Relaxed structures from a DFT study of these cases:
- atomic P on the Al-terminated θ-CuAl2(001) surface; 1.4 P atoms/nm²
- subsurface interstitial P under the Al-terminated θ-CuAl2(001) surface; 1.4 P atoms/nm²
- inward diffusion of P at the Al-terminated θ-CuAl2(001) surface; 1.4 P atoms/nm²
- outward diffusion of P at the Al-terminated θ-CuAl2(001) surface; 1.4 P atoms/nm²
- the transition state for diffusion of P into the Al-terminated θ-CuAl2(001) surface; 1.4 P atoms/nm²

They can include metastable forms, forms that only their symmetry keeps from distorting, and reference structures, such as a clean host or a free molecule. Many lattices were held, and may come from another functional. Learned potentials proposed many of the starting structures, and made any amorphous part.

A slab (48 Al, 20 Cu and 1 P atoms), relaxed in rev-vdW-DF2 with the first 24 atoms held:
69
Lattice="8.5418 0 0 0 8.5418 0 0 0 25.7" pbc="T T F"
Al 2.135 0.783 5.5
Al 5.054 2.135 5.5
Al 7.758 2.135 5.5
Al 2.135 3.488 5.5
Al 6.406 5.054 5.5
Al 0.783 6.406 5.5
Al 3.488 6.406 5.5
Al 6.406 7.758 5.5
Cu 0 0 6.717
Cu 4.271 0 6.717
Cu 0 4.271 6.717
Cu 4.271 4.271 6.717
Al 6.406 0.783 7.934
Al 0.783 2.135 7.934
Al 3.488 2.135 7.934
Al 6.406 3.488 7.934
Al 2.135 5.054 7.934
Al 5.054 6.406 7.934
Al 7.758 6.406 7.934
Al 2.135 7.758 7.934
Cu 0 0 9.15
Cu 4.271 0 9.15
Cu 0 4.271 9.15
Cu 4.271 4.271 9.15
Al 6.406 7.748 10.348
Al 2.134 0.763 10.357
Al 5.049 2.134 10.361
Al 7.762 2.134 10.362
Al 2.135 3.489 10.361
Al 6.406 5.032 10.369
Al 0.772 6.396 10.363
Al 3.497 6.396 10.36
Cu 0 4.262 11.565
Cu 4.27 4.262 11.564
Cu 4.275 8.53 11.553
Cu 8.536 8.53 11.553
Al 0.776 2.128 12.745
Al 3.495 2.128 12.746
Al 2.135 7.736 12.724
Al 6.406 0.754 12.77
Al 6.407 3.494 12.786
Al 2.136 5.022 12.763
Al 5.057 6.386 12.765
Al 7.749 6.386 12.77
Cu 4.277 4.255 14.002
Cu 8.537 4.256 14.003
Cu 0.004 8.515 13.962
Cu 4.266 8.516 13.961
Al 2.134 0.783 15.116
Al 5.061 2.098 15.121
Al 7.756 2.098 15.123
Al 2.137 3.477 15.173
Al 0.779 6.376 15.159
Al 3.507 6.375 15.161
Al 6.406 7.76 15.219
Al 6.407 5.054 15.261
Cu 0.001 8.512 16.419
Cu 4.266 8.513 16.415
Cu 4.311 4.214 16.512
Cu 8.506 4.212 16.513
Al 6.407 3.055 17.407
Al 2.133 7.738 17.43
Al 0.82 2.071 17.451
Al 3.465 2.072 17.451
Al 2.136 5.06 17.456
Al 4.852 6.366 17.587
Al 7.922 6.362 17.564
Al 6.401 0.378 17.794
P 6.4 6.976 19.239

A slab (48 Al, 20 Cu and 1 P atoms), relaxed in rev-vdW-DF2 with the first 24 atoms held:
69
Lattice="8.5418 0 0 0 8.5418 0 0 0 25.7" pbc="T T F"
Al 2.135 0.783 5.5
Al 5.054 2.135 5.5
Al 7.758 2.135 5.5
Al 2.135 3.488 5.5
Al 6.406 5.054 5.5
Al 0.783 6.406 5.5
Al 3.488 6.406 5.5
Al 6.406 7.758 5.5
Cu 0 0 6.717
Cu 4.271 0 6.717
Cu 0 4.271 6.717
Cu 4.271 4.271 6.717
Al 6.406 0.783 7.934
Al 0.783 2.135 7.934
Al 3.488 2.135 7.934
Al 6.406 3.488 7.934
Al 2.135 5.054 7.934
Al 5.054 6.406 7.934
Al 7.758 6.406 7.934
Al 2.135 7.758 7.934
Cu 0 0 9.15
Cu 4.271 0 9.15
Cu 0 4.271 9.15
Cu 4.271 4.271 9.15
Al 2.129 0.765 10.365
Al 5.033 2.14 10.366
Al 7.759 2.131 10.362
Al 2.138 3.491 10.362
Al 6.401 5.052 10.363
Al 0.778 6.41 10.364
Al 3.504 6.402 10.363
Al 6.408 7.779 10.365
Cu 8.539 4.27 11.534
Cu 4.268 -0.001 11.561
Cu 8.538 0 11.574
Cu 4.267 4.271 11.574
Al 6.413 0.781 12.772
Al 0.767 2.138 12.756
Al 3.486 2.146 12.771
Al 6.405 3.5 12.755
Al 2.128 5.042 12.755
Al 5.046 6.394 12.772
Al 7.765 6.402 12.755
Al 2.12 7.762 12.771
Cu 8.537 4.27 13.943
Cu 4.266 4.269 14.026
Cu 4.266 8.54 13.961
Cu 8.537 8.54 14.026
Al 2.116 0.812 15.189
Al 5.079 2.148 15.19
Al 7.795 2.15 15.163
Al 2.114 3.527 15.162
Al 6.418 5.012 15.163
Al 0.738 6.388 15.161
Al 3.453 6.389 15.189
Al 6.416 7.728 15.19
Cu 4.266 8.54 16.321
Cu 4.266 4.269 16.536
Cu 8.537 4.269 16.471
Cu 8.537 8.54 16.537
Al 0.862 2.16 17.461
Al 6.429 3.401 17.461
Al 2.103 5.135 17.462
Al 7.67 6.378 17.462
Al 6.403 0.774 17.585
Al 3.49 2.135 17.584
Al 5.042 6.403 17.583
Al 2.13 7.763 17.583
P 4.266 8.539 18.706

A slab (48 Al, 20 Cu and 1 P atoms), relaxed in rev-vdW-DF2 with the first 24 atoms held:
69
Lattice="8.5418 0 0 0 8.5418 0 0 0 25.7" pbc="T T F"
Al 2.135 0.783 5.5
Al 5.054 2.135 5.5
Al 7.758 2.135 5.5
Al 2.135 3.488 5.5
Al 6.406 5.054 5.5
Al 0.783 6.406 5.5
Al 3.488 6.406 5.5
Al 6.406 7.758 5.5
Cu 0 0 6.717
Cu 4.271 0 6.717
Cu 0 4.271 6.717
Cu 4.271 4.271 6.717
Al 6.406 0.783 7.934
Al 0.783 2.135 7.934
Al 3.488 2.135 7.934
Al 6.406 3.488 7.934
Al 2.135 5.054 7.934
Al 5.054 6.406 7.934
Al 7.758 6.406 7.934
Al 2.135 7.758 7.934
Cu 0 0 9.15
Cu 4.271 0 9.15
Cu 0 4.271 9.15
Cu 4.271 4.271 9.15
Al 2.136 3.503 10.35
Al 6.407 5.068 10.34
Al 2.135 0.772 10.369
Al 5.048 2.136 10.354
Al 7.766 2.136 10.354
Al 0.774 6.416 10.353
Al 3.496 6.416 10.353
Al 6.406 7.78 10.36
Cu 0.001 4.277 11.547
Cu 4.272 4.277 11.546
Cu 0.003 0.014 11.586
Cu 4.268 0.014 11.585
Al 0.787 2.145 12.747
Al 3.484 2.144 12.743
Al 6.408 3.514 12.747
Al 2.136 5.101 12.723
Al 5.064 6.421 12.749
Al 7.748 6.421 12.749
Al 6.407 0.791 12.783
Al 2.136 7.792 12.808
Cu 0.011 4.298 13.948
Cu 4.262 4.298 13.946
Cu 4.298 0.022 14.034
Cu 8.517 0.023 14.035
Al 5.06 2.193 15.096
Al 7.76 2.193 15.107
Al 2.138 3.537 15.11
Al 2.137 0.807 15.19
Al 6.408 5.074 15.158
Al 0.769 6.447 15.169
Al 3.506 6.447 15.168
Al 6.408 7.748 15.233
Cu 4.307 4.364 16.41
Cu 8.513 4.366 16.411
Cu 0.014 0.082 16.558
Cu 4.264 0.086 16.558
Al 0.834 2.265 17.443
Al 3.44 2.266 17.445
Al 6.391 1.814 17.469
Al 2.14 7.677 17.51
Al 2.141 4.869 17.566
Al 4.548 6.369 17.833
Al 8.278 6.366 17.841
P 6.413 8.004 17.777
Al 6.411 4.369 17.938

A slab (48 Al, 20 Cu and 1 P atoms), relaxed in rev-vdW-DF2 with the first 24 atoms held:
69
Lattice="8.5418 0 0 0 8.5418 0 0 0 25.7" pbc="T T F"
Al 2.135 0.783 5.5
Al 5.054 2.135 5.5
Al 7.758 2.135 5.5
Al 2.135 3.488 5.5
Al 6.406 5.054 5.5
Al 0.783 6.406 5.5
Al 3.488 6.406 5.5
Al 6.406 7.758 5.5
Cu 0 0 6.717
Cu 4.271 0 6.717
Cu 0 4.271 6.717
Cu 4.271 4.271 6.717
Al 6.406 0.783 7.934
Al 0.783 2.135 7.934
Al 3.488 2.135 7.934
Al 6.406 3.488 7.934
Al 2.135 5.054 7.934
Al 5.054 6.406 7.934
Al 7.758 6.406 7.934
Al 2.135 7.758 7.934
Cu 0 0 9.15
Cu 4.271 0 9.15
Cu 0 4.271 9.15
Cu 4.271 4.271 9.15
Al 7.749 2.121 10.316
Al 6.39 5.103 10.327
Al 0.789 6.406 10.337
Al 2.14 0.794 10.38
Al 5.002 2.127 10.363
Al 2.148 3.513 10.377
Al 3.501 6.403 10.355
Al 6.389 7.792 10.377
Cu 4.241 0.004 11.601
Cu 4.27 4.279 11.613
Cu 8.536 4.277 11.557
Cu 0 8.538 11.574
Al 6.409 3.392 12.508
Al 0.813 2.143 12.735
Al 7.719 6.435 12.701
Al 6.374 0.732 12.778
Al 3.486 2.177 12.84
Al 2.137 5.074 12.76
Al 4.986 6.442 12.753
Al 2.128 7.767 12.759
Cu 8.48 0.034 14.02
Cu 0.014 4.339 13.958
Cu 4.292 0.136 14.122
Cu 4.2 4.355 14.16
P 6.34 3.342 14.97
Al 2.114 0.642 15.124
Al 6.361 5.758 15.058
Al 0.682 6.491 15.21
Al 3.464 6.542 15.165
Al 2.006 3.685 15.325
Al 8.364 2.059 15.406
Al 6.384 8.382 15.509
Al 4.298 2.25 15.781
Cu 8.123 4.35 16.421
Cu 0.128 0.12 16.862
Cu 3.647 4.624 16.94
Cu 4.176 0.129 16.982
Al 5.184 6.5 17.535
Al 2.187 7.158 17.516
Al 2.224 1.646 17.627
Al 5.892 3.777 17.608
Al 7.912 6.457 17.718
Al 1.441 4.49 18.076
Al 6.427 0.345 18.194
Al 8.195 2.381 18.19

A slab (48 Al, 20 Cu and 1 P atoms), relaxed in rev-vdW-DF2 with the first 24 atoms held:
69
Lattice="8.5418 0 0 0 8.5418 0 0 0 25.7" pbc="T T F"
Al 2.135 0.783 5.5
Al 5.054 2.135 5.5
Al 7.758 2.135 5.5
Al 2.135 3.488 5.5
Al 6.406 5.054 5.5
Al 0.783 6.406 5.5
Al 3.488 6.406 5.5
Al 6.406 7.758 5.5
Cu 0 0 6.717
Cu 4.271 0 6.717
Cu 0 4.271 6.717
Cu 4.271 4.271 6.717
Al 6.406 0.783 7.934
Al 0.783 2.135 7.934
Al 3.488 2.135 7.934
Al 6.406 3.488 7.934
Al 2.135 5.054 7.934
Al 5.054 6.406 7.934
Al 7.758 6.406 7.934
Al 2.135 7.758 7.934
Cu 0 0 9.15
Cu 4.271 0 9.15
Cu 0 4.271 9.15
Cu 4.271 4.271 9.15
Al 2.144 3.492 10.348
Al 2.135 0.766 10.369
Al 5.054 2.129 10.369
Al 7.777 2.126 10.364
Al 6.405 5.015 10.376
Al 0.775 6.4 10.351
Al 3.503 6.394 10.365
Al 6.407 7.754 10.36
Cu 4.277 8.536 11.548
Cu 4.274 4.246 11.578
Cu 0.012 4.25 11.579
Cu 8.538 8.528 11.555
Al 6.41 0.786 12.75
Al 5.061 6.385 12.731
Al 7.758 6.391 12.732
Al 2.139 7.733 12.735
Al 0.787 2.102 12.755
Al 3.501 2.12 12.769
Al 6.407 3.483 12.787
Al 2.16 5.033 12.774
Cu 0.024 4.23 13.993
Cu 4.284 4.231 14.036
Cu 4.285 8.532 13.958
Cu 8.536 8.524 13.98
Al 0.787 6.375 15.089
Al 3.536 6.373 15.076
Al 6.414 7.703 15.126
Al 2.132 0.727 15.164
Al 5.057 2.083 15.215
Al 7.789 2.066 15.218
Al 2.17 3.451 15.224
Al 6.425 5.005 15.218
Cu 0.062 4.216 16.421
Cu 0.035 8.404 16.489
Cu 4.248 8.432 16.463
Cu 4.271 4.194 16.603
Al 2.152 7.338 17.302
Al 5.21 6.381 17.41
Al 6.404 0.703 17.46
Al 3.355 1.975 17.465
Al 6.465 3.364 17.546
P 2.17 4.88 17.533
Al 0.673 1.915 17.689
Al 7.814 6.36 17.665
Al 0.334 4.228 19.023

A slab (48 Al, 20 Cu and 1 P atoms), relaxed in rev-vdW-DF2 with the first 24 atoms held:
69
Lattice="8.5418 0 0 0 8.5418 0 0 0 25.7" pbc="T T F"
Al 2.135 0.783 5.5
Al 5.054 2.135 5.5
Al 7.758 2.135 5.5
Al 2.135 3.488 5.5
Al 6.406 5.054 5.5
Al 0.783 6.406 5.5
Al 3.488 6.406 5.5
Al 6.406 7.758 5.5
Cu 0 0 6.717
Cu 4.271 0 6.717
Cu 0 4.271 6.717
Cu 4.271 4.271 6.717
Al 6.406 0.783 7.934
Al 0.783 2.135 7.934
Al 3.488 2.135 7.934
Al 6.406 3.488 7.934
Al 2.135 5.054 7.934
Al 5.054 6.406 7.934
Al 7.758 6.406 7.934
Al 2.135 7.758 7.934
Cu 0 0 9.15
Cu 4.271 0 9.15
Cu 0 4.271 9.15
Cu 4.271 4.271 9.15
Al 0.798 6.393 10.311
Al 3.473 6.393 10.311
Al 6.407 7.74 10.335
Al 2.135 0.787 10.363
Al 5.038 2.144 10.354
Al 7.775 2.144 10.354
Al 2.135 3.509 10.379
Al 6.407 5.037 10.391
Cu 0.013 0.019 11.558
Cu 4.258 0.019 11.558
Cu 0.015 4.26 11.589
Cu 4.256 4.261 11.589
Al 6.406 0.733 12.743
Al 6.406 3.393 12.706
Al 4.901 6.424 12.681
Al 7.914 6.424 12.682
Al 0.777 2.162 12.791
Al 3.493 2.163 12.79
Al 2.135 5.043 12.84
Al 2.135 7.738 12.771
Cu 4.272 8.529 13.978
Cu 8.54 8.529 13.979
Cu 4.284 4.297 14.115
Cu 8.528 4.297 14.116
P 6.406 5.449 14.383
Al 2.135 0.837 15.117
Al 5.035 2.13 15.155
Al 7.773 2.129 15.154
Al 6.406 7.885 15.212
Al 2.135 3.577 15.344
Al 0.795 6.422 15.288
Al 3.473 6.423 15.286
Cu 4.301 0.001 16.447
Cu 8.508 0.001 16.448
Cu 0.015 4.266 16.792
Cu 4.253 4.268 16.79
Al 6.406 5.377 16.811
Al 0.828 2.069 17.509
Al 3.445 2.07 17.511
Al 6.406 2.669 17.475
Al 2.134 7.991 17.509
Al 2.134 5.152 17.696
Al 6.405 8.473 17.952
Al 4.411 6.576 18.053
Al 8.4 6.576 18.056

A slab (48 Al, 20 Cu and 1 P atoms), relaxed in rev-vdW-DF2 with the first 24 atoms held:
69
Lattice="8.5418 0 0 0 8.5418 0 0 0 25.7" pbc="T T F"
Al 2.135 0.783 5.5
Al 5.054 2.135 5.5
Al 7.758 2.135 5.5
Al 2.135 3.488 5.5
Al 6.406 5.054 5.5
Al 0.783 6.406 5.5
Al 3.488 6.406 5.5
Al 6.406 7.758 5.5
Cu 0 0 6.717
Cu 4.271 0 6.717
Cu 0 4.271 6.717
Cu 4.271 4.271 6.717
Al 6.406 0.783 7.934
Al 0.783 2.135 7.934
Al 3.488 2.135 7.934
Al 6.406 3.488 7.934
Al 2.135 5.054 7.934
Al 5.054 6.406 7.934
Al 7.758 6.406 7.934
Al 2.135 7.758 7.934
Cu 0 0 9.15
Cu 4.271 0 9.15
Cu 0 4.271 9.15
Cu 4.271 4.271 9.15
Al 7.751 2.12 10.316
Al 6.394 5.107 10.324
Al 0.789 6.408 10.338
Al 2.142 0.792 10.382
Al 5.003 2.125 10.359
Al 2.15 3.512 10.375
Al 3.504 6.405 10.356
Al 6.393 7.793 10.379
Cu 4.248 0.002 11.602
Cu 0.001 4.279 11.556
Cu 4.277 4.281 11.608
Cu 0.005 8.537 11.579
Al 6.414 3.385 12.492
Al 0.83 2.141 12.728
Al 2.147 5.094 12.744
Al 7.729 6.436 12.712
Al 6.382 0.725 12.784
Al 3.5 2.169 12.836
Al 4.987 6.443 12.764
Al 2.136 7.784 12.779
Cu 8.499 0.038 14.032
Cu 0.034 4.335 13.952
Cu 4.289 0.108 14.122
Cu 4.223 4.348 14.143
P 6.388 3.355 14.949
Al 6.36 5.764 15.068
Al 2.128 0.594 15.192
Al 0.706 6.485 15.219
Al 3.472 6.502 15.222
Al 2.051 3.659 15.272
Al 8.403 2.073 15.41
Al 6.389 8.383 15.51
Al 4.382 2.191 15.698
Cu 8.161 4.379 16.415
Cu 0.102 0.147 16.87
Cu 3.702 4.451 16.94
Cu 4.17 0.132 17.02
Al 5.129 6.467 17.549
Al 2.349 1.846 17.604
Al 5.967 3.757 17.619
Al 2.148 7.262 17.554
Al 7.852 6.492 17.681
Al 1.481 4.595 18.04
Al 6.412 0.414 18.174
Al 8.276 2.405 18.184

A slab (48 Al, 20 Cu and 1 P atoms), relaxed in rev-vdW-DF2 with the first 24 atoms held:
69
Lattice="8.5418 0 0 0 8.5418 0 0 0 25.7" pbc="T T F"
Al 2.135 0.783 5.5
Al 5.054 2.135 5.5
Al 7.758 2.135 5.5
Al 2.135 3.488 5.5
Al 6.406 5.054 5.5
Al 0.783 6.406 5.5
Al 3.488 6.406 5.5
Al 6.406 7.758 5.5
Cu 0 0 6.717
Cu 4.271 0 6.717
Cu 0 4.271 6.717
Cu 4.271 4.271 6.717
Al 6.406 0.783 7.934
Al 0.783 2.135 7.934
Al 3.488 2.135 7.934
Al 6.406 3.488 7.934
Al 2.135 5.054 7.934
Al 5.054 6.406 7.934
Al 7.758 6.406 7.934
Al 2.135 7.758 7.934
Cu 0 0 9.15
Cu 4.271 0 9.15
Cu 0 4.271 9.15
Cu 4.271 4.271 9.15
Al 2.138 0.792 10.356
Al 5.04 2.148 10.367
Al 7.77 2.143 10.355
Al 2.138 3.53 10.378
Al 6.396 5.048 10.352
Al 0.766 6.415 10.363
Al 3.491 6.413 10.371
Al 6.408 7.776 10.37
Cu 4.267 0.006 11.548
Cu 0.006 0.013 11.554
Cu 4.27 4.296 11.579
Cu 8.532 4.293 11.58
Al 6.405 0.806 12.734
Al 0.787 2.152 12.729
Al 3.484 2.155 12.731
Al 2.136 7.758 12.749
Al 6.384 3.507 12.775
Al 2.138 5.061 12.787
Al 5.041 6.423 12.771
Al 7.755 6.441 12.755
Cu 0.011 0.021 13.978
Cu 4.26 0.01 13.96
Cu 4.26 4.312 14.039
Cu 8.52 4.317 13.994
Al 2.135 0.842 15.125
Al 5.007 2.17 15.079
Al 7.759 2.173 15.08
Al 2.12 3.54 15.222
Al 6.374 5.093 15.226
Al 0.761 6.482 15.217
Al 3.491 6.461 15.219
Al 6.416 7.82 15.167
Cu 8.482 4.335 16.422
Cu 4.302 0.111 16.469
Cu 8.515 0.145 16.485
Cu 4.281 4.351 16.607
Al 6.4 1.214 17.301
Al 3.339 2.165 17.409
P 6.379 3.669 17.549
Al 2.085 5.178 17.548
Al 5.204 6.568 17.468
Al 2.144 7.843 17.46
Al 0.735 2.198 17.651
Al 7.887 6.636 17.693
Al 8.218 4.324 19.027
